Relaxed structures from a DFT study of a Ti vacancy in a stack of amorphous SiO2 between TiN(001) electrodes with 1.7 more O per nm²

They can include metastable forms and reference structures, such as a clean host or a free molecule. Learned potentials proposed many of the starting structures, and made any amorphous part.

A periodic cell (N65O92Si44Ti64), relaxed in r2SCAN:
265
Lattice="10.79 0 0 0 10.79 0 -0.142 -1.2255 29.3194" pbc="T T T"
N 4.896 5.165 0.044
N 2.382 6.885 0.034
N 3.999 9.337 0.046
N 1.537 0.215 0.113
Ti 3.621 0.565 0.097
N 5.732 1.031 0.116
Ti 7.813 1.389 0.134
N 9.917 1.86 0.105
N 3.222 2.697 0.051
Ti 9.566 3.961 0.097
N 0.769 4.353 0.062
N 9.023 6.036 0.141
Ti 4.432 7.319 0.057
N 6.566 7.702 0.103
N 10.681 8.522 0.136
N 8.235 10.185 0.057
Ti 1.188 2.282 0.2
Ti 2.804 4.768 0.162
Ti 8.631 8.121 0.209
Ti 10.282 10.618 0.218
N 5.328 3.122 2.122
N 9.445 3.945 2.144
N 2.821 4.783 2.144
Ti 4.926 5.186 2.141
N 6.97 5.601 2.117
N 4.464 7.258 2.135
N 6.129 9.755 2.142
Ti 1.592 0.156 2.209
N 3.651 0.622 2.151
Ti 5.715 1.042 2.165
N 7.793 1.473 2.152
Ti 9.869 1.902 2.213
N 1.171 2.286 2.168
Ti 3.297 2.699 2.161
Ti 0.71 4.399 2.193
Ti 9.034 5.983 2.18
N 0.325 6.438 2.151
Ti 2.398 6.902 2.175
Ti 6.524 7.655 2.183
N 8.625 8.099 2.157
Ti 10.747 8.479 2.221
N 1.983 8.927 2.154
Ti 4.038 9.339 2.16
Ti 8.183 10.197 2.207
N 10.281 10.585 2.191
Ti 7.366 3.543 2.286
Ti 3.664 0.621 4.235
Ti 9.475 3.961 4.234
Ti 8.621 8.092 4.214
N 1.578 0.204 4.299
N 5.713 1.036 4.277
Ti 7.784 1.439 4.291
N 9.875 1.869 4.321
Ti 1.168 2.281 4.319
N 3.234 2.701 4.266
Ti 5.285 3.128 4.322
N 7.386 3.545 4.293
N 0.741 4.371 4.3
Ti 2.816 4.792 4.268
N 4.89 5.196 4.261
Ti 6.954 5.63 4.276
N 9.038 6.019 4.311
Ti 0.32 6.446 4.321
N 2.39 6.863 4.284
Ti 4.462 7.267 4.27
N 6.538 7.686 4.305
N 10.707 8.497 4.309
N 4.058 9.345 4.283
Ti 6.147 9.74 4.304
N 8.204 10.162 4.314
Ti 10.273 10.556 4.317
Ti 1.987 8.924 4.356
Ti 9.872 1.862 6.341
N 8.617 8.078 6.321
Ti 1.614 0.2 6.415
N 3.661 0.636 6.434
Ti 5.707 1.047 6.386
N 7.793 1.471 6.433
N 1.143 2.279 6.383
Ti 3.204 2.671 6.353
N 5.314 3.14 6.401
Ti 7.442 3.598 6.383
N 9.45 3.924 6.431
Ti 0.657 4.348 6.426
N 2.804 4.785 6.409
Ti 4.915 5.22 6.383
Ti 2.365 6.865 6.38
N 4.457 7.273 6.419
Ti 6.617 7.672 6.434
Ti 10.63 8.478 6.429
N 1.994 8.924 6.441
Ti 4.097 9.385 6.396
N 6.146 9.747 6.426
Ti 8.194 10.085 6.426
N 10.273 -0.219 6.451
N 6.962 5.62 6.459
Ti 9.017 6.046 6.506
N 0.312 6.426 6.478
Ti 7.703 1.462 8.417
Ti 1.261 2.272 8.397
N 3.229 2.736 8.399
Ti 5.278 3.179 8.369
N 0.711 4.279 8.448
Ti 2.826 4.765 8.421
N 6.397 7.655 8.41
N 8.196 10.318 8.423
N 1.603 0.193 8.488
N 5.748 1.087 8.512
N 7.383 3.553 8.517
N 4.875 5.216 8.533
N 9.061 5.871 8.483
N 2.402 6.849 8.495
Ti 4.413 7.25 8.454
N 0.03 8.501 8.501
Ti 2.051 8.975 8.451
N 4.088 9.407 8.5
Ti 10.19 10.344 8.466
Ti 0.341 6.49 8.645
Ti 6.195 9.671 8.582
Ti 3.732 0.709 8.73
Ti 6.907 5.732 8.738
Ti 9.372 4.059 8.916
N 9.824 1.771 9.026
O 6.363 9.578 10.436
O 1.157 2.066 10.528
O 0.61 6.055 10.463
O 3.656 1.424 10.585
Si 10.43 1.433 10.593
O 6.869 5.883 10.598
O 10.489 -0.242 10.687
O 9.298 4.133 10.791
O 2.643 4.085 10.863
O 4.173 8.014 10.907
O 1.767 8.767 10.94
Si 2.611 2.442 11.241
Si 1.519 5.198 11.456
Si 5.461 8.9 11.529
Si 0.668 9.697 11.719
O 8.578 7.542 11.84
Si 2.841 7.85 11.84
O 9.873 1.99 12.008
Si 7.208 6.652 11.951
Si 9.89 3.631 12.205
O 2.45 6.329 12.162
O 0.583 4.286 12.411
O 6.118 7.742 12.424
O 1.423 0.035 12.538
O 4.936 10.059 12.53
O 10.719 8.72 12.728
O 2.524 2.279 12.868
Si 9.392 7.941 13.171
O 7.328 5.688 13.256
O 3.038 8.53 13.299
O 9.141 3.932 13.609
Si 2.04 0.966 13.7
Si 4.088 9.661 13.841
O 9.753 6.532 13.903
Si 8.626 5.364 14.157
O 8.588 8.921 14.192
O 3.289 0.174 14.369
O 0.906 1.211 14.823
O 5.059 9.042 14.957
O 8.306 5.431 15.744
Si 8.746 9.239 15.783
O 10.007 -0.526 16.008
Si 0.437 0.551 16.243
O 7.249 9.692 16.333
Si 5.674 9.178 16.44
O 9.223 7.861 16.479
O 1.85 0.079 16.922
Si 9.108 6.301 16.862
O 10.529 5.562 17.094
O 4.553 -0.684 17.214
O 10.558 1.674 17.178
O 5.7 7.718 17.168
Si 3.036 -0.548 17.846
O 2.398 8.768 18.121
O 8.399 6.311 18.308
O 1.876 6.089 18.362
Si 0.518 5.204 18.477
Si 10.552 2.191 18.704
O 0.585 3.597 18.671
Si 5.598 7.312 18.739
O 6.059 5.763 18.965
Si 2.526 7.43 19.007
O 3.301 0.355 19.183
O 9 2.262 19.217
O 4.088 7.235 19.277
O 6.308 8.576 19.518
O 0.547 1.127 19.638
O 6.907 0.514 19.734
O 10.451 5.698 19.774
Si 8.935 6.248 19.835
O 6.652 3.165 19.947
Si 7.691 1.906 20.131
Si 6.465 4.77 20.192
O 1.838 7.714 20.452
O 8.966 7.709 20.462
Si 6.373 9.916 20.462
O 7.929 5.291 20.674
Si 3.485 0.266 20.803
O 10.149 -0.845 20.925
O 2.461 5.174 20.95
O 4.857 -0.611 21.044
Si 0.513 0.289 21.025
O 2.017 -0.281 21.314
O 5.291 5.002 21.277
Si 9.02 8.931 21.496
Si 2.012 6.628 21.631
O 7.527 9.577 21.572
O 3.688 1.645 21.659
O 8.195 1.694 21.671
Si 3.823 5.166 21.899
O 0.021 1.29 22.197
O 0.709 6.66 22.533
O 3.434 6.662 22.492
Si 9.357 1.654 22.809
O 9.506 8.395 22.945
O 3.63 3.995 22.96
Si 3.681 2.395 23.106
O 9.141 5.823 23.174
O 9.505 3.158 23.375
Si 10.21 7.014 23.428
O 7.092 4.084 23.706
O 5.14 2.152 23.829
O 2.322 2.061 23.943
Si 8.672 4.45 23.881
O 9.038 0.56 23.993
Si 6.119 3.153 24.644
O -0.034 7.193 24.942
O 3.874 0.131 25.114
O 1.773 9.21 25.054
Si 1.435 2.172 25.294
O 9.059 4.711 25.422
Si 9.694 0.211 25.463
O 0.309 1.027 25.461
O 0.669 3.57 25.52
O 5.133 4.152 25.465
O 4.133 8.24 25.525
O 6.281 6.593 25.573
O 7.129 2.413 25.668
Si 3.214 9.535 25.683
Si 0.555 8.42 25.83
O 10.098 9.485 25.884
Si 10.209 4.149 26.392
Si 5.786 5.264 26.421
Si 5.284 7.574 26.421
O 2.491 1.966 26.523
O 8.613 0.615 26.62
Si 3.738 0.924 26.572
Si 7.958 2.081 27.019
O 3.232 -0.56 27.241
O 9.392 2.949 27.21
O 4.633 6.199 27.227
O 1.223 7.97 27.226
O 4.987 1.585 27.261
O 6.873 4.622 27.373
O -0.015 5.221 27.409
O 5.986 8.603 27.384
N 7.372 2.124 28.655
Ti 1.712 7.727 29.062
Ti 5.099 1.852 29.177
Ti 6.822 4.492 29.266
Ti 0.19 5.244 29.259
Ti 6.046 8.542 29.281
